Relaxed structures from a DFT study of an O vacancy in a stack of amorphous HfO2 between Pt(111) electrodes

They can include metastable forms and reference structures, such as a clean host or a free molecule. Learned potentials proposed many of the starting structures, and made any amorphous part.

A periodic cell (Hf46O91Pt75), relaxed in r2SCAN:
212
Lattice="10.0476 0 0 0.3865 10.0402 0 -0.5314 -0.224 28.2501" pbc="T T T"
Pt 7.544 2.083 -0.002
Pt 9.014 7.346 0.049
Pt 4.276 8.531 0.006
Pt 9.773 9.96 0.029
Pt 5.394 3.802 0.125
Pt 3.575 5.865 0.149
Pt 6.261 6.434 0.088
Pt 7.048 9.345 0.063
Pt 4.578 1.195 0.158
Pt 9.711 4.176 2.174
Pt 6.223 0.861 2.333
Pt 8.917 1.513 2.267
Pt 1.526 2.111 2.325
Pt 6.998 3.535 2.291
Pt 2.322 4.803 2.327
Pt 7.773 6.176 2.28
Pt 0.434 6.817 2.338
Pt 5.83 8.179 2.286
Pt 8.518 8.874 2.329
Pt 3.458 0.094 2.394
Pt 4.225 2.812 2.408
Pt 5.039 5.507 2.412
Pt 3.114 7.513 2.375
Pt 1.175 9.478 2.369
Pt 8.511 3.066 4.521
Pt 1.125 3.789 4.546
Pt 6.597 5.087 4.549
Pt 7.731 0.359 4.613
Pt 0.366 1.067 4.581
Pt 3.069 1.724 4.604
Pt 5.803 2.392 4.576
Pt 3.832 4.446 4.595
Pt 9.272 5.745 4.586
Pt 7.365 7.748 4.593
Pt 10.033 8.412 4.643
Pt 5.429 9.735 4.584
Pt 1.89 6.442 4.661
Pt 4.641 7.128 4.65
Pt 2.669 9.063 4.71
Pt 4.643 1.256 6.804
Pt 7.327 1.965 6.816
Pt 10.014 2.664 6.824
Pt 2.694 3.348 6.786
Pt 5.423 3.999 6.768
Pt 8.1 4.667 6.828
Pt 6.204 6.684 6.832
Pt 9.276 -0.019 6.892
Pt 1.934 0.645 6.864
Pt 0.727 5.33 6.944
Pt 3.443 6.049 6.863
Pt 8.901 7.366 6.922
Pt 4.256 8.649 6.999
Pt 6.949 9.304 6.965
Pt 1.518 8.023 7.061
Pt 4.276 2.865 9.006
Pt 5.052 5.593 9.042
Pt 1.56 2.278 9.057
Pt 2.341 4.954 9.085
Pt 3.53 0.229 9.205
Pt 6.197 0.892 9.158
Pt 8.846 1.544 9.183
Pt 6.913 3.552 9.155
Pt 9.594 4.212 9.191
Pt 7.706 6.273 9.165
Pt 0.352 6.949 9.325
Pt 1.196 9.683 9.27
Pt 5.789 8.258 9.401
Pt 8.51 8.929 9.387
Pt 3.07 7.637 9.471
O 2.749 4.823 11.065
O 9.287 4.122 11.236
O 0.816 0.149 11.298
O 5.729 7.909 11.51
Hf 3.855 2.947 11.565
Hf 4.272 6.395 11.717
O 9.933 6.696 11.681
Hf 8.861 0.724 11.799
Hf 7.116 3.985 11.849
O 5.112 4.599 11.854
Hf 1.252 8.203 11.866
O 3.611 0.851 11.962
Hf 7.882 7.78 12.018
Hf 0.89 4.817 12.065
O 7.367 9.874 12.169
O 8 2.328 12.546
O 7.314 5.904 12.471
O 2.136 3.056 12.61
O 5.514 2.398 12.696
O 2.372 6.628 12.707
O 9.579 8.946 12.847
Hf 5.258 0.297 13.145
O 0.064 1.547 13.298
Hf 2.026 1.105 13.368
O 2.172 9.053 13.466
O 4.752 6.642 13.702
O 0.098 4.442 13.884
O 7.102 4.03 14.019
O 7.66 7.79 14.097
O 3.895 1.618 14.416
Hf 8.829 2.737 14.437
Hf 3.1 7.568 14.538
O 4.529 9.156 14.51
Hf 6.651 6.033 14.574
O 6.333 0.825 14.823
Hf 5.532 2.843 14.878
O 0.582 7.261 14.93
Hf 9.332 8.799 15.077
O 8.881 0.848 15.381
O 1.815 1.003 15.382
O 4.984 4.58 15.604
Hf 0.56 5.404 15.669
O 2.575 5.793 15.695
O 8.355 5.672 15.856
O -0.143 3.274 16.142
Hf 3.686 0.256 16.168
O 7.355 2.833 16.166
O 5.789 6.845 16.256
O 3.271 8.175 16.527
O 8.006 8.815 16.595
O 4.913 1.882 16.694
O 0.552 9.214 16.716
Hf 7.05 0.804 16.848
Hf 0.453 1.334 16.892
Hf 4.12 5.827 17.098
Hf 8.294 4.343 17.407
O 5.767 9.564 17.587
O 2.172 0.405 17.728
O 0.291 5.254 17.689
Hf 6.741 7.739 17.798
O 8.781 1.183 17.943
Hf 1.801 8.403 18.028
O 3.371 4.186 18.118
O 6.247 4.378 18.094
O 1.094 2.677 18.51
Hf 4.884 2.887 18.467
O 2.508 6.505 18.608
O 5.061 6.871 18.733
O 7.874 6.224 18.818
O 6.61 1.636 18.854
O 4.13 1.209 19.305
O 8.542 3.759 19.284
Hf 1.513 4.628 19.315
O 0.372 8.033 19.535
O 7.421 8.611 19.582
Hf 2.178 1.327 19.66
O 2.839 8.936 19.706
Hf 8.64 1.824 19.927
O 0.288 0.558 19.968
Hf 5.768 0.144 20.086
Hf 6.692 4.765 20.125
Hf 3.767 7.144 20.326
O 5.017 3.64 20.351
Hf 8.805 7.309 20.45
O 2.358 3.058 20.736
O 0.185 5.435 20.848
O 2.703 5.484 20.995
O 7.46 0.746 21.151
O 5.104 8.634 21.225
Hf 1.298 9.078 21.229
O 5.203 5.928 21.306
O 7.385 3.292 21.358
O -0.276 2.546 21.531
O 7.741 5.862 21.531
O 2.366 0.564 21.653
O 5.06 1.163 21.714
Hf 3.852 3.988 22.028
O 0.069 7.726 22.102
O 2.666 7.77 22.086
Hf 9.006 4.28 22.339
O 7.82 8.351 22.263
Hf 6.246 7.207 22.477
Hf 1.396 6.149 22.684
O 0.136 0.112 22.793
Hf 1.193 1.93 22.767
Hf 6.692 1.868 22.785
Hf 3.931 -0.077 22.917
O 1.002 4.093 23.037
O 3.048 2.595 23.331
O 5.541 3.613 23.251
O 3.087 5.262 23.688
O 9.446 5.79 23.666
O 5.206 8.346 23.828
Hf 9.216 8.885 23.766
O 8.112 3.196 23.898
O 7.848 0.641 23.992
O 5.213 0.961 24.121
O 6.342 6.086 24.112
O 2.52 0.049 24.367
O 0.913 7.602 24.609
O 0.741 2.33 24.772
Hf 2.338 3.813 24.922
Hf 6.166 4.331 25.102
O 8.098 7.783 25.174
Hf 8.928 1.771 25.364
O -0.308 -0.099 25.492
Hf 9.406 6.203 25.596
Hf 5.884 7.666 25.594
O 4.278 3.325 25.681
Hf 1.958 8.988 25.669
Hf 5.101 1.378 26.02
O 6.851 2.313 26.016
O 7.986 4.813 26.039
O 1.013 5.006 25.955
O 3.821 8.179 26.195
O 6.271 9.534 26.325
O 5.428 5.843 26.361
Pt -0.394 2.299 28.029
Pt 7.915 4.484 28.124
Pt 0.521 4.98 28.095
Pt 1.453 0.303 28.19
Pt 2.212 2.919 28.228
Pt 1.058 7.692 28.206

A periodic cell (Hf46O91Pt75), relaxed in r2SCAN:
212
Lattice="10.0476 0 0 0.3865 10.0402 0 -0.5314 -0.224 28.2501" pbc="T T T"
Pt 9.047 7.303 0.041
Pt 4.291 8.51 0.005
Pt 7.074 9.309 0.035
Pt 9.797 9.924 0.025
Pt 5.402 3.787 0.136
Pt 6.274 6.415 0.095
Pt 4.584 1.18 0.151
Pt 3.573 5.843 0.172
Pt 9.773 4.159 2.182
Pt 6.26 0.843 2.292
Pt 8.967 1.485 2.254
Pt 1.569 2.094 2.334
Pt 7.051 3.523 2.275
Pt 7.819 6.158 2.288
Pt 5.861 8.157 2.272
Pt 8.555 8.848 2.299
Pt 3.488 0.077 2.387
Pt 4.255 2.793 2.413
Pt 2.371 4.794 2.369
Pt 5.077 5.486 2.43
Pt 0.48 6.799 2.369
Pt 3.148 7.497 2.408
Pt 1.213 9.455 2.394
Pt 5.879 2.364 4.533
Pt 8.594 3.062 4.501
Pt 5.485 9.71 4.53
Pt 7.813 0.344 4.557
Pt 0.426 1.065 4.6
Pt 3.119 1.711 4.618
Pt 1.197 3.79 4.583
Pt 3.89 4.427 4.629
Pt 6.664 5.052 4.556
Pt 9.349 5.725 4.618
Pt 7.415 7.706 4.571
Pt 4.688 7.092 4.662
Pt 10.085 8.391 4.66
Pt 2.704 9.056 4.74
Pt 1.951 6.44 4.75
Pt 4.733 1.202 6.749
Pt 5.519 3.926 6.74
Pt 7.448 1.922 6.763
Pt 2.755 3.36 6.831
Pt 8.206 4.656 6.843
Pt 6.258 6.632 6.843
Pt 7.063 9.277 6.83
Pt 9.375 -0.034 6.916
Pt 1.997 0.645 6.901
Pt 0.056 2.673 6.859
Pt 8.996 7.348 6.919
Pt 4.297 8.63 6.947
Pt 3.53 6.025 6.952
Pt 0.826 5.327 7.071
Pt 1.584 8.007 7.194
Pt 4.367 2.773 8.938
Pt 5.207 5.47 9.04
Pt 6.297 0.83 9.091
Pt 1.664 2.296 9.102
Pt 7.092 3.46 9.075
Pt 7.819 6.291 9.15
Pt 3.634 0.193 9.19
Pt 8.962 1.539 9.216
Pt 5.879 8.23 9.223
Pt 9.71 4.247 9.315
Pt 2.414 5.012 9.257
Pt 8.572 8.94 9.376
Pt 1.301 9.702 9.368
Pt 0.432 6.998 9.47
Pt 3.196 7.672 9.588
O 5.332 4.72 11.022
O 2.927 5.074 11.274
O 0.92 0.215 11.403
O 9.283 4.252 11.372
Hf 3.877 3.128 11.482
Hf 4.757 6.602 11.637
O 9.852 6.823 11.61
Hf 8.929 0.839 11.836
Hf 7.2 4.114 11.833
O 3.758 1.026 11.926
Hf 1.283 8.235 11.955
Hf 7.88 7.957 12.079
O 5.697 8.357 12.056
O 7.103 -0.041 12.196
Hf 1.002 4.932 12.177
O 6.89 6.129 12.309
O 2.151 3.134 12.55
O 7.905 2.374 12.59
O 5.43 3.037 12.75
O 9.644 9.02 12.928
O 1.979 6.622 13.039
Hf 5.232 0.147 13.13
Hf 2.066 1.174 13.306
O 0.099 1.706 13.265
O 2.311 9.092 13.506
O 4.61 6.44 13.625
O 7.312 4.286 14.017
O 0.168 4.521 13.976
O 7.745 7.742 14.117
O 3.953 1.543 14.345
Hf 8.858 2.83 14.419
Hf 6.511 6.12 14.62
Hf 3.173 7.536 14.588
O 4.644 9.07 14.556
O 6.362 0.865 14.741
Hf 5.563 2.862 14.829
Hf 9.344 8.856 15.126
O 8.909 0.929 15.348
O 1.805 1.156 15.343
O 0.438 7.221 15.285
O 5.063 4.598 15.581
Hf 0.765 5.373 15.773
O 2.69 5.781 15.776
Hf 3.662 0.253 16.147
O 7.32 2.887 16.11
O 9.822 3.399 16.182
O 5.435 7.007 16.169
O 7.791 6.009 16.264
O 3.088 8.371 16.451
O 7.963 8.884 16.556
O 4.891 1.907 16.657
Hf 6.995 0.835 16.809
O 0.492 9.341 16.774
Hf 0.42 1.388 16.881
Hf 4.216 5.67 17.222
Hf 8.232 4.403 17.392
O 5.73 9.545 17.497
O 2.132 0.491 17.724
O 0.219 5.293 17.73
Hf 6.766 7.632 17.654
O 8.716 1.253 17.903
Hf 1.753 8.43 18.012
O 3.262 4.052 18.137
O 6.045 4.426 18.072
Hf 4.822 2.796 18.497
O 0.939 2.704 18.586
O 2.53 6.493 18.564
O 6.543 1.609 18.834
O 5.089 6.844 18.752
O 7.804 6.181 18.891
O 8.343 3.745 19.239
O 4.072 1.133 19.326
Hf 1.458 4.626 19.348
O 0.333 7.984 19.53
O 7.396 8.58 19.457
Hf 2.109 1.335 19.662
O 2.794 8.922 19.683
O 0.239 0.52 19.934
Hf 8.599 1.82 19.894
Hf 5.745 0.068 20.041
Hf 6.622 4.75 20.127
Hf 3.73 7.135 20.307
O 4.964 3.596 20.367
Hf 8.739 7.292 20.431
O 2.314 3.051 20.757
O 0.11 5.396 20.842
O 2.639 5.486 20.988
O 7.433 0.711 21.098
O 5.076 8.582 21.198
Hf 1.249 9.056 21.215
O 5.121 5.889 21.339
O 7.344 3.267 21.364
O 9.735 2.538 21.503
O 7.677 5.834 21.544
O 2.317 0.549 21.64
O 5.043 1.083 21.695
Hf 3.809 3.988 22.033
O 0.026 7.703 22.096
O 2.631 7.767 22.075
O 7.767 8.33 22.215
Hf 8.954 4.26 22.34
Hf 6.203 7.166 22.475
Hf 6.646 1.83 22.75
Hf 1.349 6.14 22.7
O 0.091 0.098 22.774
Hf 1.152 1.922 22.754
Hf 3.888 -0.122 22.892
O 0.956 4.081 23.036
O 5.5 3.576 23.247
O 3.004 2.584 23.33
O 3.04 5.252 23.695
O 9.399 5.769 23.668
Hf 9.174 8.858 23.745
O 5.17 8.313 23.82
O 8.063 3.17 23.904
O 7.805 0.614 23.966
O 5.161 0.929 24.103
O 6.301 6.048 24.116
O 2.487 0.016 24.359
O 0.89 7.566 24.595
O 0.698 2.309 24.765
Hf 2.303 3.793 24.923
Hf 6.147 4.289 25.095
O 8.063 7.753 25.149
Hf 8.887 1.735 25.35
O -0.345 -0.135 25.465
Hf 9.372 6.174 25.6
Hf 5.849 7.634 25.59
O 4.252 3.3 25.676
Hf 1.927 8.96 25.658
Hf 5.063 1.344 25.999
O 6.823 2.267 26.023
O 0.986 4.989 25.962
O 7.969 4.768 26.053
O 3.792 8.144 26.193
O 6.247 9.504 26.307
O 5.427 5.809 26.375
Pt -0.393 2.267 28.029
Pt 7.896 4.443 28.138
Pt 0.505 4.953 28.123
Pt 1.464 0.281 28.183
Pt 7.005 1.81 28.239
Pt 2.217 2.904 28.239
Pt 1.085 7.669 28.221

A periodic cell (Hf46O91Pt75), relaxed in r2SCAN:
212
Lattice="10.0476 0 0 0.3865 10.0402 0 -0.5314 -0.224 28.2501" pbc="T T T"
Pt 8.981 7.363 0.044
Pt 7.015 9.369 0.037
Pt 9.748 9.977 0.015
Pt 4.549 1.217 0.126
Pt 5.359 3.818 0.104
Pt 3.544 5.874 0.133
Pt 6.234 6.443 0.085
Pt 9.695 4.206 2.149
Pt 8.893 1.54 2.234
Pt 6.196 0.891 2.295
Pt 1.504 2.139 2.302
Pt 6.977 3.561 2.268
Pt 2.302 4.827 2.311
Pt 7.75 6.196 2.281
Pt 0.405 6.843 2.339
Pt 5.806 8.196 2.252
Pt 8.49 8.898 2.312
Pt 3.428 0.112 2.358
Pt 4.199 2.831 2.386
Pt 5.013 5.523 2.4
Pt 3.081 7.53 2.361
Pt 1.141 9.501 2.371
Pt 8.498 3.105 4.491
Pt 1.109 3.82 4.525
Pt 6.561 5.096 4.547
Pt 5.408 9.762 4.52
Pt 7.726 0.411 4.564
Pt 0.342 1.1 4.564
Pt 3.042 1.74 4.578
Pt 5.783 2.418 4.553
Pt 3.807 4.461 4.587
Pt 9.241 5.766 4.578
Pt 4.613 7.139 4.611
Pt 7.333 7.766 4.569
Pt 1.864 6.468 4.661
Pt 9.991 8.43 4.654
Pt 2.621 9.086 4.681
Pt 1.906 0.657 6.845
Pt 4.627 1.273 6.762
Pt 7.318 2 6.792
Pt 9.991 2.691 6.799
Pt 2.667 3.357 6.769
Pt 5.386 4.02 6.779
Pt 8.052 4.692 6.82
Pt 6.171 6.703 6.812
Pt 6.97 9.351 6.847
Pt 9.266 0.003 6.89
Pt 0.685 5.351 6.922
Pt 3.417 6.061 6.863
Pt 8.874 7.38 6.935
Pt 4.227 8.67 6.878
Pt 1.493 8.035 7.081
Pt 1.524 2.276 9.033
Pt 4.24 2.848 8.991
Pt 3.531 0.211 9.14
Pt 6.185 0.874 9.104
Pt 9.53 4.23 9.148
Pt 2.332 4.956 9.051
Pt 5.042 5.622 9.087
Pt 8.836 1.547 9.177
Pt 6.86 3.543 9.154
Pt 7.695 6.311 9.184
Pt 5.796 8.273 9.211
Pt 0.381 6.957 9.343
Pt 1.212 9.67 9.289
Pt 3.143 7.636 9.432
Pt 8.498 8.934 9.387
O 2.489 4.673 11.011
O 9.073 4.131 11.172
O 0.873 0.176 11.312
Hf 3.763 2.992 11.573
O 4.987 4.645 11.73
O 0.128 6.606 11.692
Hf 8.928 0.82 11.813
Hf 6.96 3.991 11.902
Hf 4.686 6.626 11.86
Hf 1.349 8.229 11.879
O 3.593 0.884 11.999
Hf 0.711 4.662 11.992
Hf 7.799 7.989 11.997
O 5.721 8.349 12.137
O 7.072 0.007 12.16
O 7.013 6.065 12.328
O 2.794 6.913 12.547
O 7.993 2.411 12.614
O 5.467 2.494 12.701
O 2.153 3.082 12.77
O 9.596 8.954 12.765
Hf 5.244 0.26 13.122
O 0.077 1.583 13.328
Hf 2.049 1.108 13.424
O 2.08 9.09 13.59
O -0.041 4.416 13.855
O 4.827 6.448 13.941
O 6.965 4.152 14.081
O 7.819 7.774 14.084
O 3.946 1.535 14.456
Hf 8.781 2.729 14.496
Hf 6.787 6.143 14.62
Hf 3.098 7.521 14.55
O 4.546 9.083 14.569
O 6.426 0.874 14.752
O 0.7 7.194 14.777
Hf 5.524 2.772 14.951
Hf 9.455 8.776 15.035
O 8.933 0.809 15.391
O 1.886 0.984 15.435
Hf 0.589 5.354 15.6
O 2.618 5.705 15.625
O 8.466 5.66 15.891
O -0.071 3.256 16.146
Hf 3.693 0.142 16.227
O 7.415 2.807 16.188
O 4.831 4.12 16.279
O 5.853 6.603 16.375
O 3.322 8.046 16.582
O 8.028 8.74 16.552
O 0.604 9.101 16.648
O 5.05 1.62 16.71
Hf 7.131 0.75 16.841
Hf 0.516 1.316 16.887
Hf 4.001 5.822 17.164
Hf 8.453 4.393 17.535
O 0.421 5.358 17.618
O 2.168 0.245 17.739
O 5.771 9.4 17.72
Hf 6.819 7.666 17.832
O 8.866 1.058 17.959
Hf 1.768 8.349 18.063
O 1.423 2.561 18.312
Hf 4.933 2.973 18.267
O 3.312 4.248 18.297
O 6.57 4.163 18.315
O 2.55 6.545 18.648
O 6.677 1.58 18.795
O 7.981 6.149 18.858
O 5.192 6.597 18.915
O 4.185 1.286 19.193
O 9.333 3.629 19.157
Hf 1.394 4.489 19.3
Hf 2.272 1.256 19.633
O 0.35 8.1 19.574
O 7.404 8.531 19.627
O 2.835 8.939 19.741
Hf 8.639 1.835 19.899
Hf 5.76 0.145 20.013
O 0.316 0.67 20.078
Hf 6.408 4.991 20.163
O 4.878 3.691 20.269
Hf 3.698 7.119 20.37
Hf 8.816 7.306 20.542
O 2.151 2.98 20.788
O 0.06 5.512 20.911
O 2.573 5.449 20.978
O 7.428 0.751 21.109
O 7.386 3.414 21.089
O 5.079 8.653 21.231
Hf 1.3 9.105 21.267
O 5.024 5.941 21.491
O 5.043 1.213 21.637
O 7.591 5.941 21.565
O 2.397 0.545 21.682
O 9.527 2.488 21.718
Hf 3.777 3.997 21.989
O 2.625 7.739 22.091
O 0.047 7.78 22.151
Hf 8.925 4.342 22.306
O 7.8 8.405 22.318
Hf 6.187 7.305 22.505
Hf 6.703 1.942 22.663
Hf 1.152 1.964 22.679
Hf 1.339 6.151 22.701
Hf 3.961 0.022 22.933
O 0.21 0.102 22.874
O 0.93 4.117 22.995
O 5.501 3.67 23.128
O 3.01 2.609 23.317
O 3.017 5.27 23.691
O 9.392 5.824 23.674
Hf 9.193 8.935 23.798
O 7.89 0.746 23.914
O 7.918 3.33 23.881
O 5.189 8.434 23.867
O 5.305 1.062 24.055
O 6.272 6.141 24.125
O 2.643 0.127 24.49
O 0.683 2.37 24.715
O 0.875 7.651 24.651
Hf 2.301 3.814 24.903
Hf 6.164 4.338 25.006
O 8.069 7.817 25.196
Hf 8.897 1.822 25.339
O -0.357 -0.042 25.53
O 4.275 3.345 25.617
Hf 9.377 6.236 25.601
Hf 5.839 7.669 25.62
Hf 1.952 9.045 25.675
O 0.98 5.021 25.946
Hf 5.055 1.401 25.966
O 6.831 2.3 26.046
O 7.966 4.821 26.029
O 3.768 8.136 26.197
O 6.215 9.561 26.303
O 5.437 5.824 26.372
Pt -0.419 2.32 28.021
Pt 7.886 4.505 28.105
Pt 0.49 4.987 28.077
Pt 1.424 0.32 28.183
Pt 6.976 1.882 28.216
Pt 2.19 2.937 28.189
Pt 1.024 7.706 28.212
Pt 3.71 8.315 28.247

A periodic cell (Hf46O92Pt75), relaxed in r2SCAN:
213
Lattice="10.0476 0 0 0.3865 10.0402 0 -0.5314 -0.224 28.2501" pbc="T T T"
Pt 8.999 7.347 0.04
Pt 7.028 9.359 0.021
Pt 9.765 9.969 -0.002
Pt 4.554 1.221 0.123
Pt 5.362 3.823 0.111
Pt 6.242 6.443 0.088
Pt 3.544 5.874 0.15
Pt 8.917 1.516 2.226
Pt 9.727 4.189 2.159
Pt 5.827 8.178 2.249
Pt 3.453 0.108 2.346
Pt 6.215 0.872 2.274
Pt 1.524 2.126 2.313
Pt 7.01 3.548 2.255
Pt 2.33 4.814 2.343
Pt 7.778 6.181 2.281
Pt 0.435 6.825 2.333
Pt 8.51 8.879 2.283
Pt 4.219 2.821 2.39
Pt 5.039 5.502 2.413
Pt 3.107 7.52 2.369
Pt 1.162 9.489 2.362
Pt 7.769 0.374 4.531
Pt 5.836 2.39 4.515
Pt 8.547 3.083 4.482
Pt 5.436 9.728 4.498
Pt 0.378 1.087 4.577
Pt 3.074 1.733 4.58
Pt 1.148 3.805 4.559
Pt 3.847 4.443 4.618
Pt 6.616 5.067 4.55
Pt 9.297 5.742 4.584
Pt 4.65 7.098 4.617
Pt 7.367 7.724 4.56
Pt 10.038 8.409 4.637
Pt 1.911 6.456 4.684
Pt 2.661 9.081 4.657
Pt 4.698 1.247 6.711
Pt 1.944 0.642 6.847
Pt 7.403 1.954 6.755
Pt 0.005 2.683 6.841
Pt 2.707 3.334 6.801
Pt 5.466 3.942 6.75
Pt 8.139 4.66 6.828
Pt 6.202 6.631 6.842
Pt 4.288 8.662 6.835
Pt 7.028 9.317 6.79
Pt 9.311 -0.012 6.89
Pt 3.495 6.011 6.904
Pt 8.909 7.353 6.889
Pt 0.761 5.342 6.977
Pt 1.52 8.022 7.064
Pt 4.318 2.781 8.955
Pt 3.591 0.216 9.081
Pt 6.25 0.83 9.078
Pt 1.605 2.26 9.09
Pt 7.012 3.452 9.105
Pt 2.351 4.913 9.121
Pt 5.171 5.468 9.099
Pt 5.891 8.245 9.147
Pt 8.902 1.532 9.221
Pt 9.628 4.203 9.237
Pt 7.763 6.277 9.158
Pt 3.18 7.625 9.183
Pt 0.357 6.948 9.341
Pt 1.226 9.696 9.293
Pt 8.535 8.937 9.364
O 2.726 4.897 11.112
O 5.245 4.737 11.156
O 3.272 7.755 11.249
O 9.226 4.255 11.266
O 0.934 0.155 11.363
Hf 3.835 3.085 11.522
O 9.93 6.814 11.462
Hf 4.878 6.685 11.756
Hf 8.989 0.843 11.864
Hf 7.141 4.088 11.858
Hf 1.375 8.18 11.914
O 3.728 0.967 11.963
Hf 7.975 7.997 12.046
Hf 0.93 4.862 12.143
O 5.871 8.36 12.143
O 7.154 0.01 12.183
O 7.067 6.108 12.364
O 7.993 2.428 12.591
O 2.165 3.103 12.674
O 5.411 2.872 12.753
O 9.668 8.997 12.916
Hf 5.27 0.182 13.149
O 1.845 6.456 13.108
Hf 2.082 1.108 13.344
O 0.116 1.635 13.348
O 2.261 9.03 13.55
O 4.675 6.364 13.729
O -0.051 4.468 13.892
O 7.045 4.206 14.072
O 7.842 7.778 14.133
O 3.963 1.49 14.41
Hf 8.782 2.794 14.484
Hf 3.052 7.427 14.545
Hf 6.793 6.158 14.647
O 4.669 9.007 14.582
O 6.449 0.95 14.683
Hf 5.515 2.812 14.912
Hf 9.385 8.854 15.14
O 0.62 7.341 15.225
O 8.915 0.884 15.397
O 1.87 0.966 15.37
Hf 0.57 5.405 15.641
O 2.589 5.653 15.678
O 8.365 5.688 15.942
Hf 3.684 0.108 16.185
O 7.375 2.865 16.152
O -0.105 3.309 16.157
O 4.812 4.116 16.281
O 5.739 6.654 16.308
O 3.214 8.062 16.514
O 7.91 8.841 16.583
O 5.045 1.596 16.687
Hf 7.135 0.861 16.831
O 0.466 9.302 16.826
Hf 0.53 1.359 16.867
Hf 3.954 5.799 17.192
Hf 8.445 4.367 17.555
O 2.188 0.274 17.713
O 0.373 5.353 17.654
Hf 6.723 7.684 17.835
O 5.584 9.334 17.802
O 8.826 1.319 17.919
Hf 1.733 8.389 18.038
O 1.389 2.579 18.326
Hf 4.898 2.957 18.262
O 6.558 4.122 18.327
O 3.284 4.235 18.312
O 2.517 6.563 18.636
O 6.624 1.546 18.791
O 7.919 6.149 18.865
O 5.157 6.565 18.908
O 4.143 1.309 19.212
O 9.312 3.68 19.236
Hf 1.343 4.492 19.325
Hf 2.231 1.258 19.628
O 0.317 8.08 19.573
O 7.368 8.536 19.607
O 2.783 8.95 19.726
Hf 8.6 1.857 19.912
Hf 5.701 0.13 20.004
O 0.259 0.66 20.038
Hf 6.38 4.986 20.159
O 4.852 3.683 20.27
Hf 3.651 7.12 20.361
Hf 8.774 7.303 20.524
O 2.114 2.975 20.803
O 0.037 5.524 20.939
O 2.542 5.448 20.974
O 7.385 0.748 21.102
O 7.351 3.402 21.1
O 5.033 8.641 21.225
Hf 1.246 9.106 21.253
O 4.986 5.938 21.479
O 5 1.2 21.64
O 7.559 5.933 21.566
O 2.349 0.54 21.674
O 9.501 2.479 21.733
Hf 3.745 3.992 21.981
O 2.578 7.743 22.074
O -0.001 7.782 22.151
Hf 8.895 4.336 22.308
O 7.751 8.404 22.313
Hf 6.148 7.292 22.5
Hf 6.663 1.93 22.657
Hf 1.126 1.959 22.692
Hf 1.3 6.156 22.699
Hf 3.917 0.006 22.923
O 0.165 0.101 22.867
O 0.901 4.116 23.009
O 5.468 3.663 23.13
O 2.983 2.607 23.323
O 2.989 5.273 23.686
O 9.356 5.815 23.679
Hf 9.152 8.929 23.789
O 7.852 0.74 23.915
O 7.884 3.323 23.886
O 5.148 8.42 23.862
O 5.263 1.044 24.051
O 6.244 6.133 24.123
O 2.592 0.116 24.472
O 0.847 7.639 24.644
O 0.654 2.369 24.727
Hf 2.276 3.822 24.896
Hf 6.143 4.33 25.002
O 8.042 7.806 25.197
Hf 8.866 1.814 25.336
O -0.39 -0.052 25.528
O 4.254 3.344 25.62
Hf 9.354 6.226 25.601
Hf 5.813 7.665 25.614
Hf 1.918 9.035 25.669
Hf 5.03 1.396 25.957
O 6.808 2.288 26.049
O 7.952 4.802 26.039
O 0.964 5.022 25.96
O 3.746 8.139 26.195
O 6.197 9.556 26.293
O 5.428 5.822 26.378
Pt -0.418 2.314 28.031
Pt 7.874 4.491 28.113
Pt 0.48 4.991 28.098
Pt 1.433 0.322 28.179
Pt 6.972 1.864 28.208
Pt 2.189 2.942 28.216
Pt 1.042 7.707 28.208
Pt 3.717 8.311 28.245
